Relaxed point defects in AgYSe2 (P-421m)

Each is one defect in a periodic cell, named by the atoms that it adds and removes. Nearby atoms may have rearranged, and its site needn't be the most stable one. Unless it was free, the lattice is the bulk crystal's, which may come from another functional.

Ag in place of one Se atom (Ag13Se23Y12, charge +3), loosely relaxed in r2SCAN:
48
Lattice="6.7815 6.7815 0 -6.7815 6.7815 0 0 0 12.8417" pbc="T T T"
Ag -3.371 3.376 0.147
Ag 0.006 13.521 0.205
Y -0.032 10.118 0.944
Y -0.208 3.118 1.026
Se -2.211 8.246 1.076
Se 4.6 7.967 1.213
Se -4.776 5.335 1.286
Ag -0.184 6.916 2.123
Se 1.392 2.028 3.105
Se -1.241 4.74 3.144
Se 1.442 8.739 3.102
Se -1.385 11.56 3.069
Y -3.377 6.766 3.345
Y 3.492 6.81 3.607
Ag -3.329 10.135 4.176
Ag -6.747 6.756 4.285
Ag -3.335 3.385 4.489
Ag 0.184 6.857 4.91
Y -0.045 10.197 5.241
Y 0.127 3.36 5.295
Se -4.742 5.381 5.439
Se 2.17 5.303 5.545
Se -2.043 8.148 5.457
Se 4.842 8.173 5.533
Se 1.379 8.765 7.349
Se -1.303 4.758 7.399
Se -1.353 11.51 7.417
Se 1.441 2.014 7.461
Y -3.368 6.738 7.628
Y 3.426 6.762 7.66
Ag -3.39 3.403 8.454
Ag -6.723 6.74 8.503
Ag 0.041 6.772 8.541
Ag -3.336 10.157 8.648
Y 0.056 3.42 9.532
Y 0.031 10.113 9.486
Se -4.75 5.339 9.707
Se 4.824 8.21 9.653
Se 2.064 5.432 9.793
Se -2.011 8.062 9.825
Y 3.564 6.888 11.676
Se 1.467 8.81 11.704
Se -1.26 11.61 11.656
Se 1.277 1.972 11.757
Se -1.335 4.685 11.797
Ag -3.209 9.955 11.781
Y -3.548 6.609 11.915
Ag -0.345 7.06 12.105

Ag in place of one Se atom (Ag13Se23Y12, charge -1), relaxed in r2SCAN:
48
Lattice="6.7815 6.7815 0 -6.7815 6.7815 0 0 0 12.8417" pbc="T T T"
Ag -0.006 13.541 0.001
Ag 0.334 6.684 0.493
Y 0.075 3.391 0.904
Y -0.125 10.238 0.924
Se -2.034 8.117 1.122
Se 4.721 8.119 1.123
Se -4.788 5.403 1.175
Ag 2.478 5.073 1.512
Se 1.35 2.047 3.108
Se -1.55 4.595 3.115
Se -1.475 11.692 3.097
Ag 0.591 6.123 3.17
Se 1.265 8.94 3.177
Y -3.383 6.789 3.322
Y 3.442 7.146 3.501
Ag 3.337 3.465 4.262
Ag -0.073 0.085 4.352
Ag 3.225 10.227 4.426
Y 0.024 3.489 5.228
Y -0.123 10.245 5.233
Se -2.068 8.186 5.374
Se -4.853 5.518 5.494
Se 2.011 5.501 5.452
Se 4.785 8.264 5.645
Se 1.323 8.792 7.318
Se 1.315 2.068 7.424
Se -1.395 4.813 7.366
Se -1.39 11.546 7.468
Y -3.385 6.881 7.582
Y 3.353 6.765 7.671
Ag -0.03 6.808 8.545
Ag 3.371 10.136 8.5
Ag -0.03 0.031 8.645
Ag 3.36 3.389 8.607
Y -0.1 3.407 9.52
Y 0.082 10.117 9.518
Se -4.695 5.388 9.673
Se 1.952 5.409 9.735
Se -2.028 8.157 9.755
Se 4.66 8.158 9.785
Se 1.291 1.905 11.539
Se -1.256 11.579 11.52
Se -1.29 4.839 11.739
Se 1.314 8.719 11.777
Y 3.357 6.619 11.928
Y -3.419 6.747 11.897
Ag -3.432 10.12 12.63
Ag -3.376 3.399 12.754

Ag in place of one Se atom (Ag13Se23Y12, charge -3), loosely relaxed in r2SCAN:
48
Lattice="6.7815 6.7815 0 -6.7815 6.7815 0 0 0 12.8417" pbc="T T T"
Ag -3.393 3.406 0.01
Ag -0.003 0.042 0.054
Ag 3.375 3.454 0.193
Ag -0.017 6.769 0.208
Y 0.128 3.538 1.043
Y -0.026 10.155 1.037
Ag 2.166 5.594 1.101
Se -4.785 5.394 1.226
Se -2.092 8.139 1.25
Se 4.675 8.108 1.199
Ag 2.63 3.918 3.121
Ag 0.476 6.065 3.092
Se 1.141 1.744 3.178
Se -1.669 4.559 3.181
Se 1.271 8.793 3.267
Se -1.392 11.483 3.258
Y -3.462 6.73 3.468
Y 3.435 6.852 3.515
Ag 3.179 10.11 4.483
Ag -0.102 13.391 4.508
Y 0.107 3.533 5.168
Y -0.103 10.103 5.331
Se -2.083 8.125 5.422
Se 4.806 8.23 5.614
Se -4.807 5.393 5.672
Se 2.03 5.469 5.681
Se 1.353 2.075 7.415
Se -1.337 4.793 7.425
Se 1.349 8.831 7.49
Se -1.375 11.55 7.484
Y 3.399 6.822 7.629
Y -3.322 6.887 7.622
Ag 0.004 0.048 8.595
Ag 3.369 3.397 8.595
Ag -3.392 3.49 8.559
Ag -0.016 6.803 8.621
Y 0.009 3.422 9.561
Y 0.036 10.237 9.596
Se 4.758 8.208 9.737
Se 2.02 5.43 9.759
Se -4.737 5.492 9.75
Se -2.018 8.192 9.822
Se 1.344 2.01 11.686
Se -1.412 4.768 11.688
Se 1.343 8.868 11.698
Se -1.304 11.561 11.711
Y 3.417 6.818 11.827
Y -3.417 6.789 11.974

Ag in place of one Se atom (Ag13Se23Y12, charge +2, atomic moments summing to 0.7 μB), loosely relaxed in r2SCAN:
48
Lattice="6.7815 6.7815 0 -6.7815 6.7815 0 0 0 12.8417" pbc="T T T"
Ag 3.371 10.185 0.089
Ag 3.157 3.621 0.23
Y -0.205 3.139 0.988
Y -0.04 10.167 0.974
Se -2.118 8.225 1.149
Se -4.816 5.417 1.204
Se 4.604 8.001 1.166
Ag 1.556 5.677 1.426
Se 1.375 2.067 3.127
Se -1.341 4.739 3.076
Se 1.444 8.786 3.081
Se -1.349 11.573 3.145
Y -3.395 6.791 3.328
Y 3.537 6.843 3.577
Ag 0.125 6.714 4.006
Ag -3.348 10.173 4.284
Ag -3.37 3.383 4.389
Ag -6.742 6.808 4.354
Y 0.057 3.44 5.269
Y 0.011 10.135 5.254
Se -1.956 8.088 5.402
Se -4.736 5.4 5.45
Se 2.051 5.424 5.479
Se 4.825 8.211 5.559
Se 1.372 2.012 7.416
Se -1.362 4.77 7.416
Se 1.35 8.795 7.428
Se -1.381 11.539 7.386
Y -3.375 6.79 7.631
Y 3.374 6.78 7.656
Ag -3.412 3.412 8.514
Ag -3.384 10.159 8.533
Ag -0.039 6.8 8.614
Ag -0.001 13.539 8.566
Y 0.001 3.396 9.514
Y -0.059 10.174 9.511
Se 2.007 5.404 9.729
Se 4.756 8.174 9.74
Se -4.786 5.397 9.757
Se -2.058 8.145 9.792
Se 1.373 8.827 11.708
Se 1.354 2.072 11.754
Se -1.358 4.746 11.77
Y 3.378 6.805 11.757
Se -1.492 11.501 11.755
Y -3.479 6.761 11.916
Ag -0.215 6.961 12.537
Ag 6.73 6.749 12.802

Ag in place of one Se atom (Ag13Se23Y12, charge -2, atomic moments summing to 0.6 μB), loosely relaxed in r2SCAN:
48
Lattice="6.7815 6.7815 0 -6.7815 6.7815 0 0 0 12.8417" pbc="T T T"
Ag 6.756 6.796 0.024
Ag 0.371 6.626 0.403
Y 0.076 3.48 0.88
Y -0.138 10.231 0.93
Se -2.005 8.065 1.116
Se 4.702 8.127 1.143
Se -4.794 5.407 1.168
Ag 2.454 5.06 1.538
Se 1.321 2.044 3.091
Se -1.571 4.613 3.116
Ag 0.577 6.134 3.153
Se 1.268 8.9 3.18
Se -1.35 11.7 3.157
Y -3.412 6.798 3.323
Y 3.467 7.055 3.506
Ag 3.32 3.54 4.167
Ag -0.022 0.114 4.387
Ag 3.231 10.185 4.407
Y 0.025 3.51 5.201
Y -0.086 10.229 5.246
Se -2.096 8.234 5.354
Se -4.812 5.484 5.516
Se 2.012 5.484 5.532
Se 4.788 8.262 5.654
Se 1.306 2.059 7.402
Se -1.396 4.81 7.368
Se 1.333 8.8 7.351
Se -1.378 11.547 7.459
Y -3.369 6.896 7.565
Y 3.37 6.781 7.673
Ag -0.034 6.803 8.547
Ag 3.395 10.137 8.538
Ag 3.344 3.402 8.579
Ag 6.728 6.827 8.638
Y -0.099 3.377 9.512
Y 0.075 10.139 9.537
Se -4.71 5.417 9.648
Se 1.941 5.4 9.731
Se -2.034 8.172 9.747
Se 4.652 8.131 9.83
Se -1.263 11.595 11.533
Se 1.306 1.928 11.556
Se -1.375 4.796 11.656
Se 1.306 8.763 11.754
Y -3.428 6.735 11.884
Y 3.305 6.593 11.97
Ag -3.394 10.094 12.694
Ag 3.392 10.169 12.738

Ag in place of one Y atom (Ag13Se24Y11, charge -2), relaxed in r2SCAN:
48
Lattice="6.7815 6.7815 0 -6.7815 6.7815 0 0 0 12.8417" pbc="T T T"
Ag 0.037 0.098 0.027
Ag -3.329 3.449 0.001
Ag -0.04 6.727 0.022
Ag 0.025 3.357 0.905
Y -0.005 10.172 0.937
Se -4.774 5.412 1.195
Se 2.034 5.416 1.163
Se -2.026 8.163 1.196
Se 4.727 8.151 1.166
Se 1.376 1.999 3.098
Se -1.388 4.784 3.083
Se 1.349 8.813 3.131
Se -1.356 11.535 3.132
Y 3.385 6.779 3.249
Y -3.394 6.779 3.376
Ag 0.016 0.033 4.277
Ag -3.365 3.426 4.25
Ag 3.355 3.369 4.251
Ag -0.038 6.753 4.268
Y -0.013 3.393 5.123
Y -0.005 10.17 5.224
Se 2.027 5.423 5.44
Se 4.734 8.146 5.443
Se -4.769 5.405 5.496
Se -2.025 8.164 5.496
Se 1.352 2.035 7.359
Se -1.356 4.761 7.366
Se 1.357 8.806 7.397
Se -1.36 11.545 7.396
Y -3.397 6.784 7.649
Y 3.385 6.78 7.61
Ag 3.367 3.391 8.548
Ag 0.015 0.029 8.578
Ag -3.364 3.4 8.554
Ag -0.02 6.774 8.59
Y -0.005 10.172 9.527
Y -0.005 3.394 9.558
Se -4.764 5.396 9.726
Se 2.037 5.432 9.73
Se 4.737 8.138 9.732
Se -2.026 8.172 9.728
Se 1.429 1.967 11.538
Se -1.412 4.818 11.556
Se 1.357 8.809 11.688
Se -1.352 11.551 11.687
Y -3.389 6.776 11.927
Y 3.386 6.78 11.984
Ag 3.337 3.359 12.833

Y in place of one Se atom (Ag12Se23Y13, charge +1), relaxed in r2SCAN:
48
Lattice="6.7815 6.7815 0 -6.7815 6.7815 0 0 0 12.8417" pbc="T T T"
Y -0.059 3.3 0.793
Y 0.006 10.116 0.848
Se -4.762 5.349 0.987
Se 4.736 8.05 0.961
Ag 2.174 5.365 1.163
Se -1.822 7.887 1.193
Se 1.278 1.836 2.991
Y 0.158 6.656 2.968
Se 1.661 8.93 3.04
Ag 2.963 3.81 3.142
Se -1.459 4.442 3.083
Se -1.241 11.448 3.103
Y -3.542 6.599 3.184
Y 3.814 6.867 3.324
Ag 0.074 13.421 4.339
Ag 3.467 10.057 4.68
Se -1.864 7.974 5.03
Y 0.148 3.299 5.193
Se 2.019 5.497 5.227
Y 0.068 10.086 5.229
Se -4.69 5.359 5.494
Se 4.934 8.076 5.6
Ag 0.02 6.762 6.318
Se -1.377 11.5 7.244
Se 1.503 1.936 7.265
Se -1.236 4.627 7.406
Y -3.191 6.746 7.527
Y 3.33 6.714 7.524
Se 1.383 8.823 7.47
Ag -3.322 10.105 8.335
Ag 0.048 13.5 8.415
Ag -3.312 3.388 8.636
Ag 0.057 6.749 9.144
Y 0.145 3.188 9.506
Y -0.074 10.305 9.528
Se 2.123 5.253 9.639
Se -4.711 5.451 9.604
Se 4.816 8.046 9.588
Se -2.035 8.182 9.697
Se -1.423 4.619 11.443
Se 1.317 8.801 11.521
Se 1.544 2.071 11.725
Y 3.376 6.795 11.656
Se -1.492 11.446 11.743
Y -3.332 6.739 11.824
Ag -6.766 6.77 12.433
Ag 0.185 6.485 12.656
Ag 3.365 10.105 12.676

Y in place of one Se atom (Ag12Se23Y13, charge +3), loosely relaxed in r2SCAN:
48
Lattice="6.7815 6.7815 0 -6.7815 6.7815 0 0 0 12.8417" pbc="T T T"
Y -0.146 3.18 0.799
Y -0.011 10.143 0.808
Se 4.709 8.012 0.945
Se -4.779 5.345 0.955
Ag 2.358 5.021 1.248
Se -1.774 7.862 1.188
Se 1.334 1.957 2.992
Se 1.596 8.995 3.03
Se -1.286 11.599 3.011
Se -1.5 4.46 3.067
Y 0.015 6.76 3.108
Y -3.62 6.573 3.15
Y 3.721 7.018 3.327
Ag 3.401 3.411 3.422
Ag -6.729 6.762 4.409
Ag 3.417 10.126 4.649
Se 1.971 5.522 4.995
Se -1.897 7.988 5.008
Y 0.099 3.34 5.222
Y 0.006 10.163 5.208
Se -4.75 5.408 5.478
Se 4.876 8.12 5.573
Ag 0.03 6.756 6.331
Se 1.499 1.971 7.258
Se -1.404 11.502 7.257
Se -1.258 4.67 7.396
Se 1.36 8.822 7.392
Y 3.292 6.672 7.51
Y -3.236 6.763 7.557
Ag -6.698 6.71 8.384
Ag -3.331 10.11 8.37
Ag -3.357 3.381 8.623
Ag 0.048 6.757 9.133
Y 0.148 3.21 9.509
Se 4.802 8.068 9.49
Y -0.056 10.245 9.51
Se -4.707 5.416 9.616
Se 2.114 5.273 9.665
Se -2.042 8.182 9.702
Se -1.307 4.681 11.548
Y 3.472 6.803 11.601
Se 1.325 8.708 11.586
Se 1.526 2.061 11.731
Se -1.502 11.428 11.695
Y -3.325 6.753 11.816
Ag 0.039 13.5 12.379
Ag 3.384 10.114 12.625
Ag 0.39 6.428 12.819

Y in place of one Se atom (Ag12Se23Y13, charge +5), loosely relaxed in r2SCAN:
48
Lattice="6.7815 6.7815 0 -6.7815 6.7815 0 0 0 12.8417" pbc="T T T"
Ag -6.708 6.729 0.073
Ag 3.309 10.034 0.555
Y -0.143 10.393 1.058
Y -0.179 2.924 1.152
Y -0.088 6.795 1.182
Se 4.6 7.85 1.234
Se -2.237 8.332 1.208
Se -4.738 5.39 1.315
Se 1.284 8.597 3.047
Se -1.124 4.896 3.083
Se 1.414 2.051 3.244
Se -1.415 11.588 3.243
Y -3.393 6.825 3.472
Y 3.488 6.821 3.694
Ag -3.355 3.413 4.285
Ag -6.742 6.79 4.43
Ag -3.347 10.169 4.402
Ag 0.061 6.8 4.63
Y -0.027 10.144 5.31
Y 0.118 3.424 5.38
Se -4.722 5.326 5.446
Se 4.806 8.289 5.524
Se 2.121 5.398 5.641
Se -2.054 8.136 5.595
Se 1.48 8.868 7.413
Se 1.373 1.998 7.523
Se -1.394 4.688 7.485
Se -1.286 11.536 7.481
Y -3.465 6.671 7.697
Y 3.532 6.852 7.688
Ag -0.005 6.819 7.798
Ag -3.327 10.149 8.45
Ag -6.701 6.725 8.614
Ag -3.386 3.404 8.754
Y 0.025 10.063 9.538
Y 0.083 3.459 9.599
Se 2.144 5.409 9.728
Se -2.097 8.12 9.814
Se 4.874 8.258 9.774
Se -4.771 5.3 9.899
Ag 0.023 6.728 10.637
Y 3.549 6.887 11.649
Se -1.27 11.627 11.64
Se 1.309 2.013 11.815
Y -3.463 6.678 11.942
Ag -3.169 9.952 11.864
Se -1.141 4.864 12.144
Se 1.248 8.568 12.103

Y in place of one Se atom (Ag12Se23Y13, charge -1, atomic moments summing to 1.4 μB), loosely relaxed in r2SCAN:
48
Lattice="6.7815 6.7815 0 -6.7815 6.7815 0 0 0 12.8417" pbc="T T T"
Ag 3.08 3.605 0.22
Ag 0.248 6.456 0.291
Y -0.005 3.369 0.504
Y -0.042 10.158 0.873
Se -2.035 8.13 1.039
Se 4.773 8.187 1.004
Se -4.773 5.403 1.17
Y 1.758 5.068 2.445
Se 1.417 2.131 2.995
Se -1.214 4.803 2.98
Se 1.464 8.907 3.123
Se -1.359 11.644 3.101
Y -3.327 6.816 3.217
Y 3.791 7.244 3.451
Ag -0.023 6.959 4.207
Ag -3.222 10.092 4.252
Ag 0.075 0.154 4.387
Ag -3.209 3.516 4.392
Y 0.086 3.466 5.222
Y 0.019 10.225 5.221
Se 2.124 5.513 5.321
Se -4.727 5.464 5.389
Se -1.994 8.144 5.453
Se 4.89 8.29 5.745
Se 1.395 2.01 7.313
Se -1.373 4.793 7.31
Se 1.329 8.78 7.348
Se -1.393 11.519 7.358
Y -3.391 6.78 7.623
Y 3.332 6.733 7.681
Ag 3.41 10.099 8.545
Ag -3.407 10.151 8.542
Ag -0.021 6.769 8.56
Ag 6.708 6.801 8.585
Y -0.112 3.282 9.393
Y -0.018 10.147 9.523
Se -4.776 5.381 9.618
Se 1.935 5.323 9.715
Se -2.046 8.135 9.714
Se 4.633 8.04 9.792
Se 1.33 1.864 11.407
Se -1.508 4.726 11.417
Se -1.389 11.495 11.629
Se 1.289 8.754 11.657
Y -3.428 6.734 11.855
Y 3.125 6.502 12.146
Ag 3.311 10.176 12.641
Ag -0.009 13.508 12.683

Y in place of one Se atom (Ag12Se23Y13, charge -3), loosely relaxed in r2SCAN:
48
Lattice="6.7815 6.7815 0 -6.7815 6.7815 0 0 0 12.8417" pbc="T T T"
Ag 0.235 6.549 0.13
Ag 3.034 3.832 0.327
Y -0.046 3.459 0.632
Se -2.08 8.144 0.999
Y 0.059 9.988 0.952
Se 4.73 8.126 1.105
Se -4.776 5.375 1.193
Y 1.618 5.347 2.446
Se 1.631 2.428 2.846
Se -1.354 4.759 2.95
Se -1.091 11.599 3.083
Y -3.395 6.881 3.217
Se 1.443 8.606 3.174
Y 4.08 7.072 3.704
Ag -3.089 10.312 4.136
Ag -3.34 3.41 4.326
Ag 0.248 0.431 4.424
Ag -0.235 6.776 4.446
Y -0.038 3.324 5.172
Y 0.075 10.135 5.22
Se 2.103 5.452 5.35
Se -4.729 5.431 5.379
Se -2.125 8.238 5.475
Se 4.668 8.433 6.011
Se 1.344 1.983 7.347
Se -1.37 4.821 7.311
Se -1.419 11.525 7.337
Se 1.228 8.76 7.448
Y -3.424 6.76 7.611
Y 3.251 6.725 7.673
Ag 3.322 3.379 8.509
Ag 3.398 10.092 8.516
Ag -0.076 6.735 8.63
Ag 6.651 6.789 8.595
Y -0.153 3.281 9.424
Se -4.818 5.386 9.62
Y -0.108 10.196 9.555
Se -2.113 8.148 9.733
Se 1.907 5.296 9.765
Se 4.609 8.027 9.838
Se -1.549 4.751 11.443
Se 1.288 1.911 11.487
Se 1.351 8.827 11.562
Se -1.378 11.464 11.741
Y -3.504 6.748 11.859
Y 3.166 6.593 12.06
Ag -0.028 13.527 12.74
Ag 3.365 10.135 12.752

Y in place of one Se atom (Ag12Se23Y13, charge +2, atomic moments summing to 0.6 μB), loosely relaxed in r2SCAN:
48
Lattice="6.7815 6.7815 0 -6.7815 6.7815 0 0 0 12.8417" pbc="T T T"
Y -0.142 3.225 0.777
Y 0.005 10.133 0.832
Se 4.711 8.019 0.939
Se -4.768 5.359 0.974
Se -1.793 7.882 1.19
Ag 2.218 5.218 1.26
Se 1.321 1.933 2.973
Y 0.118 6.703 3.035
Se 1.633 8.974 3.034
Se -1.481 4.459 3.07
Se -1.24 11.551 3.053
Y -3.556 6.605 3.163
Ag 3.245 3.61 3.301
Y 3.767 6.959 3.325
Ag -6.718 6.738 4.377
Ag 3.444 10.106 4.661
Se -1.863 7.976 5.013
Se 1.992 5.513 5.111
Y 0.116 3.324 5.209
Y 0.045 10.121 5.208
Se -4.724 5.402 5.47
Se 4.898 8.107 5.598
Ag 0.021 6.759 6.363
Se -1.386 11.497 7.246
Se 1.501 1.941 7.253
Se -1.256 4.641 7.401
Se 1.38 8.825 7.427
Y -3.214 6.744 7.54
Y 3.313 6.683 7.512
Ag -3.321 10.098 8.332
Ag 0.067 13.489 8.402
Ag -3.329 3.373 8.648
Ag 0.059 6.753 9.189
Y 0.145 3.182 9.495
Y -0.059 10.266 9.511
Se 2.118 5.244 9.642
Se -4.709 5.428 9.614
Se 4.807 8.039 9.559
Se -2.042 8.181 9.693
Se -1.382 4.635 11.474
Y 3.407 6.762 11.636
Se 1.314 8.734 11.56
Se 1.531 2.069 11.727
Se -1.491 11.429 11.712
Y -3.328 6.754 11.822
Ag 0.024 13.528 12.388
Ag 0.245 6.453 12.716
Ag 3.359 10.108 12.659

Y in place of one Se atom (Ag12Se23Y13, charge +4, atomic moments summing to 0.4 μB), loosely relaxed in r2SCAN:
48
Lattice="6.7815 6.7815 0 -6.7815 6.7815 0 0 0 12.8417" pbc="T T T"
Ag -6.72 6.749 0.113
Ag 3.382 10.096 0.413
Y -0.011 3.023 1.123
Y -0.131 10.388 1.06
Y 0.036 6.738 1.171
Se -2.176 8.298 1.198
Se -4.724 5.391 1.303
Se 4.699 7.983 1.261
Se 1.262 8.644 3.048
Se -1.126 4.885 3.082
Se -1.409 11.557 3.238
Se 1.43 2.024 3.263
Y -3.344 6.82 3.453
Y 3.419 6.761 3.568
Ag -3.362 3.405 4.253
Ag -6.762 6.775 4.42
Ag -3.361 10.171 4.416
Ag 0.055 6.802 4.627
Y -0.022 10.156 5.315
Y 0.079 3.404 5.354
Se -4.715 5.327 5.432
Se 4.758 8.248 5.461
Se -2.044 8.142 5.616
Se 2.098 5.394 5.653
Se 1.481 8.876 7.413
Se 1.334 1.981 7.513
Se -1.422 4.669 7.455
Se -1.288 11.555 7.491
Y -3.478 6.673 7.701
Y 3.531 6.865 7.704
Ag 0.02 6.785 7.773
Ag -3.35 10.147 8.441
Ag -6.753 6.757 8.689
Ag -3.371 3.378 8.791
Y 0.029 3.443 9.591
Y 0.016 10.054 9.552
Se 2.125 5.396 9.728
Se -2.111 8.128 9.801
Se -4.774 5.31 9.899
Se 4.8 8.216 9.892
Ag 0.019 6.756 10.623
Se -1.265 11.617 11.639
Se 1.333 1.976 11.739
Y 3.453 6.778 11.827
Y -3.422 6.691 11.945
Ag -3.223 10.027 12.027
Se -1.144 4.86 12.097
Se 1.245 8.633 12.077

Y in place of one Se atom (Ag12Se23Y13, charge -2, atomic moments summing to 0.7 μB), loosely relaxed in r2SCAN:
48
Lattice="6.7815 6.7815 0 -6.7815 6.7815 0 0 0 12.8417" pbc="T T T"
Ag 0.245 6.517 0.162
Ag 3.026 3.822 0.309
Y -0.064 3.43 0.569
Y 0.045 9.997 0.938
Se -2.079 8.125 1.005
Se 4.718 8.157 1.11
Se -4.768 5.375 1.185
Y 1.649 5.323 2.474
Se 1.594 2.416 2.826
Se -1.302 4.812 3.009
Se -1.111 11.596 3.082
Y -3.4 6.884 3.207
Se 1.464 8.626 3.177
Y 4.097 7.088 3.706
Ag -3.11 10.292 4.12
Ag -3.328 3.43 4.329
Ag 0.246 0.396 4.411
Ag -0.193 6.837 4.468
Y -0.03 3.28 5.174
Y 0.06 10.156 5.233
Se -4.722 5.429 5.373
Se 2.093 5.448 5.366
Se -2.133 8.238 5.459
Se 4.632 8.46 6.01
Se 1.344 1.969 7.35
Se -1.351 4.815 7.31
Se -1.43 11.54 7.331
Se 1.222 8.763 7.448
Y -3.41 6.752 7.617
Y 3.245 6.732 7.712
Ag 3.326 3.384 8.513
Ag 3.394 10.098 8.519
Ag -0.077 6.741 8.627
Ag 6.655 6.782 8.595
Y -0.144 3.278 9.401
Se -4.818 5.38 9.623
Y -0.114 10.198 9.552
Se -2.114 8.156 9.734
Se 1.907 5.295 9.774
Se 4.617 8.032 9.838
Se -1.544 4.742 11.431
Se 1.29 1.91 11.494
Se 1.329 8.794 11.578
Se -1.378 11.469 11.745
Y -3.497 6.74 11.849
Y 3.176 6.591 12.057
Ag 6.744 6.75 12.736
Ag 3.345 10.142 12.716

Y in place of one Ag atom (Ag11Se24Y13, charge +2), loosely relaxed in r2SCAN:
48
Lattice="6.7815 6.7815 0 -6.7815 6.7815 0 0 0 12.8417" pbc="T T T"
Y 0.002 0.015 0.938
Y -0.088 3.631 0.923
Y 0.09 9.917 0.921
Se -4.554 5.215 1.14
Se 4.55 8.347 1.136
Se 2.034 5.437 1.159
Se -2.04 8.125 1.166
Se 1.246 1.897 2.94
Se -1.242 11.668 2.93
Se -1.362 4.769 3.175
Se 1.363 8.801 3.178
Y -3.375 6.744 3.365
Y 3.376 6.821 3.355
Ag 3.402 3.401 4.22
Ag -3.39 3.396 4.331
Ag -0.005 6.789 4.332
Ag -0.002 0.002 4.371
Y -0.013 3.366 5.239
Y 0.013 10.2 5.238
Se 2.057 5.35 5.383
Se -2.061 8.22 5.395
Se -4.745 5.422 5.478
Se 4.741 8.146 5.473
Se 1.383 1.993 7.342
Se -1.385 11.57 7.344
Se -1.326 4.752 7.401
Se 1.331 8.819 7.401
Y -3.35 6.793 7.614
Y 3.348 6.768 7.606
Ag 3.386 3.394 8.501
Ag -0.006 6.79 8.541
Ag 6.777 6.782 8.53
Ag -3.388 3.4 8.558
Y 0.034 3.289 9.474
Y -0.034 10.271 9.474
Se 2.032 5.34 9.729
Se -4.747 5.45 9.713
Se 4.742 8.119 9.708
Se -2.039 8.233 9.733
Se -1.313 4.821 11.53
Se 1.313 8.741 11.529
Y -3.336 6.812 11.819
Y 3.34 6.75 11.817
Se 1.211 1.871 11.887
Se -1.196 11.7 11.893
Ag -3.392 3.393 12.37
Ag -0.005 6.781 12.825
Ag -3.379 10.178 12.838

Y in place of one Ag atom (Ag11Se24Y13, charge +1, atomic moments summing to 0.7 μB), loosely relaxed in r2SCAN:
48
Lattice="6.7815 6.7815 0 -6.7815 6.7815 0 0 0 12.8417" pbc="T T T"
Ag -0.002 6.781 0.007
Y -0.123 3.507 0.919
Y -6.775 6.78 0.927
Y 0.127 10.054 0.913
Se -4.488 5.235 1.142
Se 4.492 8.327 1.136
Se 2.021 5.394 1.17
Se -2.014 8.176 1.176
Se 1.258 1.909 2.974
Se -1.261 11.658 2.967
Se -1.35 4.779 3.167
Se 1.356 8.792 3.169
Y -3.37 6.764 3.331
Y 3.37 6.8 3.329
Ag -3.383 10.178 4.238
Ag -3.386 3.398 4.31
Ag -0.002 6.789 4.325
Ag 6.774 6.78 4.369
Y -0.017 3.366 5.225
Y 0.015 10.2 5.22
Se 2.055 5.348 5.405
Se -2.056 8.218 5.41
Se -4.738 5.425 5.467
Se 4.734 8.144 5.466
Se 1.372 1.997 7.35
Se -1.374 11.565 7.346
Se -1.332 4.749 7.4
Se 1.331 8.826 7.399
Y -3.358 6.79 7.616
Y 3.352 6.772 7.614
Ag 3.388 3.396 8.504
Ag -0.004 6.789 8.542
Ag 6.778 6.782 8.533
Ag -3.389 3.398 8.571
Y 0.034 3.297 9.494
Y -0.035 10.265 9.495
Se 2.027 5.345 9.72
Se -4.744 5.447 9.717
Se 4.744 8.125 9.716
Se -2.036 8.226 9.723
Se -1.309 4.826 11.538
Se 1.309 8.734 11.536
Se 1.237 1.863 11.823
Y 3.334 6.732 11.848
Se -1.233 11.708 11.821
Y -3.333 6.829 11.857
Ag 3.386 10.174 12.351
Ag -3.383 10.177 12.839
